Relaxed point defects in TeZnSe3Mg3 (P3m1)

Each is one defect in a periodic cell, named by the atoms that it adds and removes. Nearby atoms may have rearranged, and its site needn't be the most stable one. Unless it was free, the lattice is the bulk crystal's, which may come from another functional.

Mg in place of one Te atom (Mg22Se21Te6Zn7, charge +1, atomic moments summing to 0.4 μB), loosely relaxed in r2SCAN+rVV10:
56
Lattice="-8.4748 -7.3394 0 -10.5935 3.6697 0 0 0 -13.7229" pbc="T T T"
Te -10.757 -3.732 -13.694
Te -6.364 -3.67 -13.696
Te -12.672 0.081 -13.691
Te -8.419 0.075 -13.68
Te -15.176 -3.729 -13.593
Te -3.888 -0.071 -13.601
Zn -12.951 -4.983 -12.763
Zn -14.833 -1.273 -12.759
Zn -10.555 -1.242 -12.821
Zn -6.121 -1.175 -12.769
Zn -8.555 -4.467 -12.616
Zn -11.882 2.542 -12.538
Zn -9.222 2.583 -12.518
Se -12.752 -4.881 -10.312
Se -14.814 -1.2 -10.309
Se -10.578 -1.233 -10.348
Se -6.344 -1.212 -10.324
Se -8.488 -4.904 -10.248
Se -2.06 -1.2 -10.172
Se -8.533 2.464 -10.138
Mg -10.649 -3.659 -9.516
Mg -14.839 -3.648 -9.522
Mg -6.327 -3.647 -9.52
Mg -12.68 -0.015 -9.518
Mg -8.475 -0.028 -9.518
Mg -4.239 0.02 -9.539
Mg -8.482 -7.326 -9.314
Se -4.262 0.032 -6.966
Se -14.813 -3.667 -6.949
Se -10.634 -3.674 -6.943
Se -6.317 -3.661 -6.946
Se -12.711 -0.055 -6.944
Se -8.464 -0.081 -6.941
Se -8.472 -7.321 -6.668
Mg -2.241 -1.296 -6.208
Mg -8.365 2.349 -6.198
Mg -12.733 -4.895 -6.091
Mg -8.474 -4.734 -6.135
Mg -14.829 -1.251 -6.112
Mg -10.597 -1.241 -6.12
Mg -6.318 -1.227 -6.111
Mg -10.606 3.652 -3.887
Se -8.486 -4.849 -3.562
Se -2.212 -1.291 -3.643
Se -8.412 2.353 -3.617
Se -12.755 -4.904 -3.513
Se -14.849 -1.277 -3.537
Se -10.591 -1.249 -3.55
Se -6.283 -1.248 -3.535
Mg -10.632 -3.695 -2.778
Mg -6.342 -3.69 -2.781
Mg -12.735 -0.066 -2.79
Mg -8.423 -0.112 -2.782
Mg -14.867 -3.694 -2.667
Mg -4.207 0.01 -2.662
Mg -10.5 2.102 -1.125

Mg in place of one Te atom (Mg22Se21Te6Zn7, charge +3, atomic moments summing to 0.4 μB), loosely relaxed in r2SCAN+rVV10:
56
Lattice="-8.4748 -7.3394 0 -10.5935 3.6697 0 0 0 -13.7229" pbc="T T T"
Zn -8.382 -4.962 -12.895
Zn -12.867 -4.754 -12.918
Zn -6.377 -1.286 -12.783
Zn -14.803 -1.182 -12.757
Zn -2.418 -1.511 -12.697
Zn -10.536 -1.219 -12.719
Zn -8.103 2.19 -12.588
Mg -10.559 -6.115 -11.797
Se -12.582 -4.957 -10.412
Se -6.355 -1.27 -10.355
Se -8.528 -4.944 -10.315
Se -14.789 -1.219 -10.341
Se -10.576 -1.177 -10.311
Se -2.064 -1.107 -10.314
Se -8.404 2.433 -10.247
Mg -14.732 -3.657 -9.54
Mg -6.33 -3.698 -9.539
Mg -12.693 -0.002 -9.515
Mg -8.433 -0.047 -9.481
Mg -10.57 -3.567 -9.436
Mg -4.324 -0.047 -9.442
Mg -18.936 -3.671 -9.341
Se -14.742 -3.688 -7.006
Se -6.3 -3.692 -6.998
Se -12.666 -0.005 -6.983
Se -10.573 -3.673 -6.926
Se -8.425 -0.059 -6.948
Se -4.219 -0.004 -6.934
Se -10.536 3.65 -6.764
Mg -8.425 -4.802 -6.157
Mg -14.78 -1.244 -6.209
Mg -8.315 2.365 -6.188
Mg -12.668 -4.905 -6.133
Mg -6.315 -1.268 -6.142
Mg -2.159 -1.278 -6.149
Mg -10.561 -1.223 -6.148
Mg -19.001 -3.686 -3.771
Se -12.678 -4.91 -3.57
Se -8.428 -4.862 -3.579
Se -10.55 -1.252 -3.581
Se -6.298 -1.252 -3.574
Se -2.099 -1.254 -3.576
Se -14.776 -1.239 -3.641
Se -8.378 2.391 -3.616
Mg -14.788 -3.666 -2.909
Mg -10.569 -3.695 -2.86
Mg -6.278 -3.698 -2.871
Mg -12.665 -0.033 -2.902
Mg -8.428 -0.044 -2.881
Mg -4.195 -0.01 -2.881
Te -14.966 -3.592 -0.069
Te -12.646 -0.059 -0.053
Te -10.604 -3.67 -0.002
Te -6.331 -3.718 -0.043
Te -8.462 -0.025 -0.041
Te -4.208 0.019 -0.003

Mg in place of one Te atom (Mg22Se21Te6Zn7, charge -1, atomic moments summing to 0.3 μB), relaxed in r2SCAN+rVV10:
56
Lattice="-8.4748 -7.3394 0 -10.5935 3.6697 0 0 0 -13.7229" pbc="T T T"
Te -6.529 -3.868 -13.654
Te -15.152 -3.739 -13.669
Te -8.37 -0.208 -13.715
Te -3.957 -0.134 -13.629
Te -12.672 0.19 -13.64
Zn -14.772 -1.21 -12.895
Zn -12.937 -5.039 -12.847
Zn -6.167 -1.332 -12.821
Zn -10.649 -1.238 -12.832
Zn -0.974 -0.61 -12.677
Zn -9.217 -5.41 -12.606
Zn -9.293 1.993 -12.607
Se -12.757 -4.908 -10.36
Se -14.813 -1.235 -10.372
Se -6.299 -1.252 -10.343
Se -10.576 -1.238 -10.34
Se -1.994 -1.166 -10.342
Se -8.54 -4.887 -10.188
Se -8.503 2.382 -10.191
Mg -14.853 -3.681 -9.572
Mg -6.348 -3.7 -9.59
Mg -12.691 0.035 -9.63
Mg -4.166 -0.02 -9.6
Mg -10.665 -3.664 -9.517
Mg -8.438 -0.073 -9.518
Mg -19.038 -3.661 -9.368
Se -14.833 -3.683 -6.977
Se -6.333 -3.702 -6.988
Se -12.733 -0.02 -7.017
Se -4.249 -0.025 -6.997
Se -10.67 -3.681 -6.937
Se -8.471 -0.098 -6.938
Se -10.597 3.649 -6.801
Mg -8.496 -4.846 -6.209
Mg -2.167 -1.269 -6.158
Mg -8.439 2.369 -6.208
Mg -12.758 -4.942 -6.129
Mg -6.329 -1.276 -6.133
Mg -14.825 -1.248 -6.138
Mg -10.642 -1.235 -6.145
Se -12.764 -4.951 -3.557
Se -8.511 -4.839 -3.636
Se -14.84 -1.263 -3.555
Se -6.333 -1.271 -3.555
Se -2.158 -1.276 -3.589
Se -10.635 -1.247 -3.573
Se -8.446 2.343 -3.637
Mg -10.588 3.652 -3.058
Mg -10.653 -3.701 -2.783
Mg -8.483 -0.082 -2.773
Mg -14.872 -3.712 -2.736
Mg -6.366 -3.711 -2.719
Mg -12.727 -0.039 -2.671
Mg -4.24 -0.04 -2.669
Mg -17.985 -3.063 -0.262
Te -10.864 -3.664 0

Mg in place of one Te atom (Mg22Se21Te6Zn7, charge -3, atomic moments summing to 0.4 μB), loosely relaxed in r2SCAN+rVV10:
56
Lattice="-8.4748 -7.3394 0 -10.5935 3.6697 0 0 0 -13.7229" pbc="T T T"
Te -10.587 -3.612 -13.655
Te -14.932 -3.737 -13.613
Te -6.402 -3.664 -13.612
Te -8.336 -0.056 -13.644
Te -3.859 -0.033 -13.635
Te -12.627 0.278 -13.638
Zn -14.695 -1.166 -12.945
Zn -12.689 -4.92 -12.834
Zn -10.613 -1.154 -12.848
Zn -6.091 -1.138 -12.814
Zn -9.272 2.309 -12.655
Zn -8.962 -5.569 -12.558
Se -14.845 -1.245 -10.369
Se -12.756 -4.899 -10.307
Se -10.636 -1.219 -10.316
Se -6.349 -1.224 -10.304
Se -2.163 -1.216 -10.199
Se -8.517 2.388 -10.159
Se -8.551 -4.864 -10.108
Mg -14.876 -3.678 -9.557
Mg -6.355 -3.682 -9.576
Mg -12.757 0.036 -9.559
Mg -10.684 -3.641 -9.497
Mg -8.495 -0.064 -9.514
Mg -4.233 -0.01 -9.501
Mg -0.071 -0.034 -9.516
Se -6.362 -3.68 -6.955
Se -12.76 -0.069 -6.958
Se -14.881 -3.676 -6.946
Se -10.708 -3.671 -6.907
Se -8.519 -0.101 -6.921
Se -4.347 0.023 -6.914
Se -0.045 -0.024 -6.914
Mg -2.202 -1.255 -6.269
Mg -8.534 -4.888 -6.217
Mg -8.522 2.383 -6.202
Mg -12.801 -4.898 -6.054
Mg -14.87 -1.246 -6.092
Mg -10.66 -1.243 -6.067
Mg -6.394 -1.267 -6.048
Se -8.588 -4.895 -3.665
Se -2.264 -1.292 -3.716
Se -8.559 2.351 -3.651
Se -12.836 -4.905 -3.492
Se -14.866 -1.252 -3.535
Se -6.401 -1.298 -3.484
Se -10.659 -1.249 -3.508
Mg -6.454 -3.797 -2.68
Mg -15.018 -3.695 -2.686
Mg -10.661 -3.718 -2.708
Mg -0.169 -0.09 -2.692
Mg -12.762 0.015 -2.66
Mg -8.517 -0.031 -2.693
Mg -4.266 -0.04 -2.659
Mg -17.604 -2.771 -0.451
Zn -0.676 -0.419 -0.068

Zn in place of one Se atom (Mg21Se20Te7Zn8, charge -2), loosely relaxed in r2SCAN+rVV10:
56
Lattice="-8.4748 -7.3394 0 -10.5935 3.6697 0 0 0 -13.7229" pbc="T T T"
Te -8.488 0.014 -13.651
Te -14.802 -3.655 -13.583
Te -12.785 0.015 -13.63
Te -4.214 0.047 -13.624
Zn -10.635 -1.226 -12.765
Zn -6.339 -1.234 -12.761
Zn -2.028 -1.167 -12.759
Zn -8.528 2.493 -12.753
Zn -12.597 -4.805 -12.696
Zn -14.96 -1.155 -12.704
Zn -8.503 -4.851 -12.348
Se -2.14 -1.257 -10.291
Se -15.175 -1.16 -10.251
Se -10.738 -0.989 -10.312
Se -6.236 -1.008 -10.311
Se -8.365 2.407 -10.295
Se -12.434 -4.673 -10.243
Zn -8.488 -5.187 -10.014
Mg -14.75 -3.628 -9.557
Mg -8.468 -0.021 -9.559
Mg -12.991 0 -9.516
Mg -4.098 0.196 -9.521
Mg -10.171 -3.311 -9.419
Mg -6.769 -3.346 -9.408
Mg -10.546 3.41 -9.327
Mg -8.469 -5.032 -7.155
Se -14.832 -3.738 -6.951
Se -8.449 -0.09 -6.951
Se -6.263 -3.663 -6.86
Se -10.657 -3.638 -6.859
Se -12.753 -0.075 -6.927
Se -4.224 -0.007 -6.926
Se -10.589 3.386 -6.735
Mg -12.71 -4.912 -6.098
Mg -14.834 -1.313 -6.091
Mg -6.33 -1.257 -6.088
Mg -2.192 -1.329 -6.057
Mg -10.596 -1.223 -6.092
Mg -8.404 2.326 -6.066
Se -8.473 -4.943 -3.79
Se -12.709 -4.924 -3.52
Se -14.835 -1.28 -3.516
Se -2.166 -1.277 -3.493
Se -10.607 -1.219 -3.521
Se -6.357 -1.243 -3.514
Se -8.406 2.407 -3.5
Mg -8.467 -7.318 -2.861
Mg -6.449 -3.756 -2.818
Mg -10.497 -3.738 -2.841
Mg -14.791 -3.701 -2.657
Mg -12.743 -0.044 -2.69
Mg -8.478 -0.028 -2.711
Mg -4.25 -0.021 -2.688
Te -8.453 -7.283 -0.058
Te -6.453 -3.662 -0.005
Te -10.52 -3.65 -0.024

Zn in place of one Se atom (Mg21Se20Te7Zn8, charge -4), relaxed in r2SCAN+rVV10:
56
Lattice="-8.4748 -7.3394 0 -10.5935 3.6697 0 0 0 -13.7229" pbc="T T T"
Te -12.689 -0.028 -13.652
Te -14.873 -3.693 -13.626
Te -8.435 -0.07 -13.615
Te -4.207 0.012 -13.627
Zn -14.888 -1.174 -12.753
Zn -12.672 -4.82 -12.696
Zn -10.584 -1.342 -12.706
Zn -6.28 -1.331 -12.685
Zn -2.031 -1.211 -12.748
Zn -8.546 2.405 -12.691
Zn -8.458 -5.061 -12.187
Se -12.962 -4.726 -10.267
Se -2.06 -1.252 -10.307
Se -14.775 -1.182 -10.304
Se -10.65 -1.22 -10.27
Se -6.072 -1.154 -10.256
Se -8.585 2.198 -10.264
Zn -8.526 -4.727 -9.945
Mg -8.432 -7.17 -9.567
Mg -8.376 -0.306 -9.555
Mg -6.37 -3.669 -9.478
Mg -15.17 -3.594 -9.542
Mg -12.7 0.024 -9.503
Mg -4.004 0.218 -9.541
Mg -10.695 -3.733 -9.438
Mg -8.502 -4.852 -7.451
Se -14.905 -3.676 -6.929
Se -12.719 0.018 -6.897
Se -8.425 -0.044 -6.936
Se -4.207 0.072 -6.927
Se -10.743 -3.56 -6.758
Se -6.226 -3.607 -6.778
Se -10.605 3.552 -6.836
Mg -12.771 -4.848 -6.083
Mg -14.81 -1.245 -6.088
Mg -10.582 -1.156 -6.085
Mg -6.291 -1.204 -6.101
Mg -2.131 -1.206 -6.1
Mg -8.512 2.401 -6.115
Se -8.476 -4.88 -3.686
Se -12.745 -4.909 -3.502
Se -14.791 -1.257 -3.509
Se -10.575 -1.17 -3.503
Se -6.351 -1.194 -3.513
Se -2.165 -1.231 -3.52
Se -8.444 2.429 -3.53
Mg -8.477 -7.269 -2.863
Mg -10.536 -3.697 -2.8
Mg -6.407 -3.712 -2.807
Mg -14.832 -3.683 -2.677
Mg -12.708 0.004 -2.7
Mg -8.458 0.01 -2.672
Mg -4.249 -0.002 -2.675
Te -10.562 3.65 -0.077
Te -10.545 -3.742 -0.005
Te -6.411 -3.717 -0.016

Zn in place of one Se atom (Mg21Se20Te7Zn8, charge +1, atomic moments summing to 0.3 μB), relaxed in r2SCAN+rVV10:
56
Lattice="-8.4748 -7.3394 0 -10.5935 3.6697 0 0 0 -13.7229" pbc="T T T"
Te -14.812 -3.759 -13.716
Te -10.552 -3.782 -13.683
Te -6.405 -3.783 -13.696
Te -12.741 -0.082 -13.716
Te -4.231 -0.1 -13.707
Te -10.587 3.521 -13.458
Zn -12.723 -5.004 -12.77
Zn -14.825 -1.328 -12.768
Zn -10.59 -1.263 -12.797
Zn -6.389 -1.27 -12.818
Zn -2.178 -1.348 -12.685
Zn -8.389 2.343 -12.691
Zn -8.471 -5 -12.575
Se -6.365 -1.234 -10.358
Se -12.717 -4.917 -10.322
Se -14.83 -1.277 -10.319
Se -2.18 -1.273 -10.25
Se -10.609 -1.218 -10.341
Se -8.417 2.398 -10.253
Se -8.473 -4.913 -10.073
Mg -14.805 -3.696 -9.471
Mg -10.683 -3.625 -9.521
Mg -6.257 -3.629 -9.522
Mg -12.738 -0.043 -9.503
Mg -8.476 -0.047 -9.521
Mg -4.272 -0.005 -9.509
Mg -10.595 3.519 -9.544
Mg -8.471 -4.893 -7.165
Se -8.48 0.021 -6.956
Se -10.589 3.616 -6.951
Se -14.802 -3.66 -6.903
Se -10.62 -3.612 -6.929
Se -6.319 -3.615 -6.929
Se -12.748 0.009 -6.935
Se -4.23 0.034 -6.942
Mg -6.359 -1.151 -6.155
Mg -10.604 -1.149 -6.154
Mg -12.696 -4.887 -6.094
Mg -14.834 -1.226 -6.101
Mg -2.14 -1.215 -6.137
Mg -8.447 2.46 -6.133
Se -2.095 -1.148 -3.562
Se -10.666 -1.028 -3.597
Se -6.304 -1.03 -3.598
Se -8.439 2.52 -3.562
Se -12.574 -4.75 -3.53
Se -14.995 -1.135 -3.54
Mg -6.516 -3.45 -2.896
Mg -10.435 -3.436 -2.89
Mg -14.787 -3.603 -2.798
Mg -12.847 0.079 -2.797
Mg -8.479 0.068 -2.817
Mg -4.159 0.133 -2.772
Mg -10.561 3.545 -2.575
Zn -8.48 -4.897 -1.808
Te -8.491 -0.052 -0.015

Zn in place of one Se atom (Mg21Se20Te7Zn8, charge -1, atomic moments summing to 0.4 μB), relaxed in r2SCAN+rVV10:
56
Lattice="-8.4748 -7.3394 0 -10.5935 3.6697 0 0 0 -13.7229" pbc="T T T"
Te -8.472 -7.153 -13.673
Te -6.453 -3.635 -13.71
Te -8.492 0.059 -13.659
Te -14.831 -3.628 -13.621
Te -12.758 0.062 -13.648
Te -4.218 0.056 -13.646
Zn -12.656 -4.807 -12.757
Zn -10.623 -1.187 -12.794
Zn -6.344 -1.189 -12.793
Zn -14.918 -1.138 -12.76
Zn -2.03 -1.129 -12.755
Zn -8.55 2.534 -12.763
Zn -8.555 -4.633 -12.316
Se -12.56 -4.794 -10.29
Se -2.128 -1.251 -10.277
Se -15.032 -1.205 -10.29
Se -10.663 -1.075 -10.325
Se -6.298 -1.113 -10.32
Se -8.408 2.42 -10.292
Zn -8.45 -5.225 -9.985
Mg -10.431 -3.471 -9.555
Mg -14.788 -3.666 -9.522
Mg -12.876 -0.012 -9.51
Mg -8.456 -0.004 -9.53
Mg -4.163 0.084 -9.503
Mg -6.478 -3.489 -9.436
Mg -10.556 3.346 -9.207
Mg -8.442 -5.068 -6.991
Se -10.619 -3.655 -6.978
Se -14.825 -3.735 -6.932
Se -6.268 -3.66 -6.887
Se -12.74 -0.074 -6.926
Se -8.446 -0.067 -6.941
Se -4.221 -0.022 -6.917
Se -10.59 3.372 -6.669
Mg -12.681 -4.913 -6.121
Mg -14.826 -1.305 -6.09
Mg -10.582 -1.238 -6.119
Mg -6.34 -1.245 -6.085
Mg -2.204 -1.341 -6.009
Mg -8.385 2.33 -6.009
Se -8.476 -4.928 -3.813
Se -12.699 -4.906 -3.548
Se -14.846 -1.25 -3.521
Se -2.148 -1.253 -3.454
Se -10.607 -1.227 -3.55
Se -6.366 -1.236 -3.519
Se -8.433 2.429 -3.454
Mg -10.498 -3.727 -2.852
Mg -8.473 -7.273 -2.786
Mg -6.458 -3.739 -2.818
Mg -14.79 -3.683 -2.694
Mg -12.733 -0.036 -2.714
Mg -8.489 -0.023 -2.723
Mg -4.258 -0.007 -2.714
Te -10.571 -3.614 -0.035

Zn in place of one Se atom (Mg21Se20Te7Zn8, charge -3, atomic moments summing to 0.3 μB), relaxed in r2SCAN+rVV10:
56
Lattice="-8.4748 -7.3394 0 -10.5935 3.6697 0 0 0 -13.7229" pbc="T T T"
Te -14.84 -3.694 -13.641
Te -8.435 -0.082 -13.634
Te -12.69 0.001 -13.649
Te -4.223 -0.018 -13.612
Zn -14.861 -1.187 -12.76
Zn -8.51 2.394 -12.752
Zn -12.657 -4.844 -12.711
Zn -6.305 -1.354 -12.69
Zn -10.593 -1.333 -12.745
Zn -2.033 -1.193 -12.713
Zn -8.424 -5.04 -12.244
Se -12.858 -4.838 -10.266
Se -14.677 -1.217 -10.307
Se -10.636 -1.144 -10.293
Se -2.006 -1.114 -10.27
Se -8.463 2.228 -10.307
Se -6.192 -1.353 -10.242
Zn -8.634 -4.717 -9.969
Mg -18.813 -3.487 -9.551
Mg -14.998 -3.643 -9.538
Mg -8.378 -0.235 -9.525
Mg -12.667 0.139 -9.499
Mg -4.161 0.06 -9.539
Mg -6.316 -3.933 -9.446
Mg -10.75 -3.589 -9.392
Mg -8.542 -4.832 -7.381
Se -14.904 -3.659 -6.931
Se -12.735 0.044 -6.903
Se -8.447 -0.02 -6.921
Se -4.245 0.057 -6.93
Se -10.619 3.579 -6.879
Se -6.259 -3.614 -6.814
Se -10.779 -3.546 -6.755
Mg -12.799 -4.864 -6.072
Mg -14.822 -1.227 -6.083
Mg -6.323 -1.209 -6.089
Mg -2.149 -1.183 -6.1
Mg -10.607 -1.135 -6.068
Mg -8.52 2.438 -6.111
Se -8.501 -4.876 -3.711
Se -12.757 -4.912 -3.498
Se -14.811 -1.233 -3.508
Se -10.595 -1.169 -3.496
Se -6.36 -1.209 -3.507
Se -2.159 -1.209 -3.521
Se -8.472 2.445 -3.531
Mg -8.488 -7.244 -2.834
Mg -10.552 -3.695 -2.8
Mg -6.44 -3.723 -2.806
Mg -14.844 -3.671 -2.702
Mg -12.718 0.025 -2.705
Mg -8.468 0.013 -2.695
Mg -4.259 -0.006 -2.674
Te -10.539 -3.744 -0.004
Te -6.407 -3.75 0
Te -10.557 3.655 -0.04

Zn in place of one Te atom (Mg21Se21Te6Zn8, charge +2), loosely relaxed in r2SCAN+rVV10:
56
Lattice="-8.4748 -7.3394 0 -10.5935 3.6697 0 0 0 -13.7229" pbc="T T T"
Te -10.651 -3.708 -13.7
Te -6.332 -3.722 -13.713
Te -14.884 -3.611 -13.706
Te -12.667 0.047 -13.702
Te -8.457 0.014 -13.707
Te -4.193 0.007 -13.71
Zn -8.473 -7.324 -13.032
Zn -6.324 -1.251 -12.763
Zn -12.787 -4.898 -12.73
Zn -14.788 -1.189 -12.696
Zn -10.573 -1.226 -12.75
Zn -8.488 -4.567 -12.616
Zn -2.308 -1.318 -12.61
Zn -8.246 2.32 -12.611
Se -12.744 -4.902 -10.306
Se -14.819 -1.214 -10.283
Se -10.585 -1.243 -10.321
Se -6.355 -1.236 -10.329
Se -8.48 -4.928 -10.236
Se -2.097 -1.211 -10.211
Se -8.511 2.453 -10.222
Mg -14.821 -3.652 -9.491
Mg -10.639 -3.675 -9.509
Mg -6.332 -3.659 -9.498
Mg -12.688 -0.036 -9.491
Mg -8.473 -0.049 -9.508
Mg -4.275 0.006 -9.5
Mg -0.006 -0.005 -9.33
Se -10.612 -3.666 -6.955
Se -8.477 -0.039 -6.954
Se -14.818 -3.662 -6.941
Se -6.327 -3.661 -6.945
Se -12.703 -0.023 -6.94
Se -4.267 0.017 -6.947
Se -8.473 -7.338 -6.718
Mg -12.712 -4.887 -6.134
Mg -8.471 -4.762 -6.138
Mg -2.233 -1.281 -6.148
Mg -14.821 -1.227 -6.134
Mg -10.595 -1.231 -6.13
Mg -6.356 -1.225 -6.126
Mg -8.368 2.369 -6.142
Mg -0.002 0.001 -3.856
Se -12.726 -4.886 -3.561
Se -8.475 -4.846 -3.555
Se -14.816 -1.215 -3.562
Se -10.592 -1.233 -3.556
Se -6.357 -1.223 -3.552
Se -2.16 -1.239 -3.568
Se -8.442 2.42 -3.561
Mg -14.834 -3.651 -2.823
Mg -10.616 -3.677 -2.813
Mg -6.333 -3.669 -2.825
Mg -12.695 -0.004 -2.817
Mg -8.481 -0.019 -2.812
Mg -4.249 0.015 -2.82

Zn in place of one Te atom (Mg21Se21Te6Zn8, charge -2), loosely relaxed in r2SCAN+rVV10:
56
Lattice="-8.4748 -7.3394 0 -10.5935 3.6697 0 0 0 -13.7229" pbc="T T T"
Te -10.803 -3.664 -13.695
Te -8.384 -0.132 -13.693
Te -15.211 -3.774 -13.63
Te -6.573 -3.844 -13.607
Te -3.935 -0.093 -13.602
Te -12.736 0.183 -13.617
Zn -12.966 -4.964 -12.892
Zn -14.843 -1.251 -12.9
Zn -6.171 -1.345 -12.857
Zn -10.666 -1.21 -12.882
Zn -9.254 2.211 -12.754
Zn -8.992 -5.366 -12.637
Zn -1.097 -0.605 -12.472
Se -12.757 -4.876 -10.362
Se -14.823 -1.215 -10.357
Se -10.599 -1.207 -10.356
Se -6.319 -1.207 -10.345
Se -2.063 -1.166 -10.184
Se -8.513 2.423 -10.222
Se -8.521 -4.839 -10.149
Mg -14.859 -3.66 -9.582
Mg -6.333 -3.646 -9.581
Mg -12.709 0.017 -9.578
Mg -8.463 -0.033 -9.553
Mg -4.228 0.038 -9.55
Mg -10.671 -3.632 -9.536
Mg -8.441 -7.294 -9.399
Se -14.8 -3.636 -6.984
Se -6.288 -3.642 -6.981
Se -8.456 -0.079 -6.96
Se -12.715 -0.001 -6.969
Se -10.664 -3.637 -6.949
Se -4.252 0.031 -6.949
Se -8.447 -7.317 -6.835
Mg -8.469 -4.796 -6.265
Mg -8.411 2.401 -6.259
Mg -2.136 -1.22 -6.174
Mg -12.738 -4.885 -6.085
Mg -14.814 -1.218 -6.09
Mg -10.612 -1.205 -6.108
Mg -6.322 -1.233 -6.079
Se -8.481 -4.773 -3.719
Se -8.377 2.363 -3.717
Se -2.097 -1.228 -3.62
Se -12.731 -4.898 -3.517
Se -14.823 -1.23 -3.513
Se -10.601 -1.206 -3.543
Se -6.289 -1.245 -3.506
Mg -18.959 -3.624 -3.004
Mg -14.878 -3.691 -2.676
Mg -10.589 -3.674 -2.746
Mg -6.382 -3.709 -2.663
Mg -12.701 0.032 -2.66
Mg -8.443 -0.017 -2.745
Mg -4.161 -0.01 -2.653
Zn -18.708 -3.362 -0.505

Zn in place of one Te atom (Mg21Se21Te6Zn8, charge -4), relaxed in r2SCAN+rVV10:
56
Lattice="-8.4748 -7.3394 0 -10.5935 3.6697 0 0 0 -13.7229" pbc="T T T"
Te -14.779 -3.77 -13.665
Te -6.324 -3.649 -13.684
Te -4.272 0.003 -13.657
Te -10.455 -3.621 -13.648
Te -12.8 0.04 -13.638
Te -8.484 0.013 -13.647
Zn -8.366 -5.225 -12.872
Zn -8.709 2.644 -12.883
Zn -12.573 -4.86 -12.817
Zn -14.846 -1.309 -12.825
Zn -10.649 -1.165 -12.82
Zn -6.384 -1.215 -12.761
Zn -1.933 -1.044 -12.796
Mg -0.016 0.001 -11.078
Se -12.691 -4.871 -10.298
Se -14.843 -1.254 -10.302
Se -10.635 -1.211 -10.294
Se -6.379 -1.222 -10.262
Se -8.446 2.421 -10.159
Se -8.467 -4.849 -10.117
Se -2.19 -1.236 -10.116
Mg -14.848 -3.701 -9.505
Mg -10.566 -3.662 -9.5
Mg -6.359 -3.683 -9.502
Mg -12.75 0.014 -9.507
Mg -8.508 0.013 -9.513
Mg -4.256 0.016 -9.499
Se -0.008 -0.004 -7.018
Se -14.814 -3.655 -6.898
Se -10.626 -3.652 -6.895
Se -6.307 -3.643 -6.898
Se -12.715 -0.03 -6.902
Se -8.492 -0.045 -6.906
Se -4.291 0.036 -6.895
Mg -8.466 -4.961 -6.239
Mg -2.074 -1.178 -6.227
Mg -8.55 2.475 -6.219
Mg -12.72 -4.877 -6.071
Mg -14.82 -1.223 -6.077
Mg -10.606 -1.228 -6.067
Mg -6.37 -1.215 -6.07
Se -8.468 -4.874 -3.656
Se -2.136 -1.231 -3.648
Se -8.463 2.438 -3.642
Se -12.692 -4.889 -3.508
Se -14.83 -1.235 -3.515
Se -10.607 -1.213 -3.503
Se -6.361 -1.211 -3.51
Mg -14.867 -3.707 -2.71
Mg -10.533 -3.69 -2.69
Mg -6.394 -3.692 -2.724
Mg -4.189 -0.026 -2.7
Mg -12.725 0.057 -2.685
Mg -8.483 0.051 -2.687
Mg -8.474 -7.332 -2.514
Zn -10.647 3.618 -0.029

Zn in place of one Te atom (Mg21Se21Te6Zn8, charge -3, atomic moments summing to 0.5 μB), relaxed in r2SCAN+rVV10:
56
Lattice="-8.4748 -7.3394 0 -10.5935 3.6697 0 0 0 -13.7229" pbc="T T T"
Te -14.976 -3.776 -13.653
Te -10.639 -3.627 -13.689
Te -8.404 -0.108 -13.693
Te -12.769 0.029 -13.664
Te -6.424 -3.721 -13.642
Te -4.101 -0.029 -13.648
Zn -8.625 -5.135 -12.778
Zn -12.758 -4.878 -12.823
Zn -14.87 -1.296 -12.823
Zn -6.234 -1.267 -12.775
Zn -10.621 -1.19 -12.813
Zn -8.856 2.356 -12.84
Zn -1.809 -1.163 -12.669
Mg -8.46 -7.263 -10.932
Se -12.712 -4.858 -10.312
Se -14.828 -1.228 -10.309
Se -10.62 -1.191 -10.309
Se -6.339 -1.193 -10.282
Se -8.437 2.415 -10.23
Se -8.477 -4.763 -10.147
Se -2.157 -1.218 -10.129
Mg -14.853 -3.674 -9.512
Mg -10.608 -3.634 -9.486
Mg -6.331 -3.642 -9.498
Mg -12.729 0.02 -9.487
Mg -8.485 0.007 -9.51
Mg -4.238 0.043 -9.486
Se -8.465 -7.329 -7.071
Se -10.628 -3.652 -6.896
Se -14.824 -3.65 -6.916
Se -6.312 -3.642 -6.906
Se -12.711 -0.01 -6.896
Se -8.468 -0.029 -6.915
Se -4.257 0.03 -6.894
Mg -8.465 -4.959 -6.233
Mg -2.036 -1.161 -6.205
Mg -8.552 2.488 -6.211
Mg -12.733 -4.876 -6.081
Mg -14.823 -1.218 -6.079
Mg -10.592 -1.217 -6.092
Mg -6.346 -1.215 -6.076
Se -8.466 -4.872 -3.652
Se -2.085 -1.208 -3.626
Se -8.463 2.443 -3.639
Se -12.713 -4.887 -3.512
Se -14.827 -1.224 -3.508
Se -10.593 -1.21 -3.526
Se -6.326 -1.22 -3.508
Mg -14.872 -3.694 -2.711
Mg -10.548 -3.687 -2.746
Mg -6.394 -3.694 -2.707
Mg -8.46 0.04 -2.748
Mg -4.163 -0.019 -2.718
Mg -12.708 0.06 -2.732
Mg -19.024 -3.644 -2.522
Zn -8.473 -7.29 -0.001
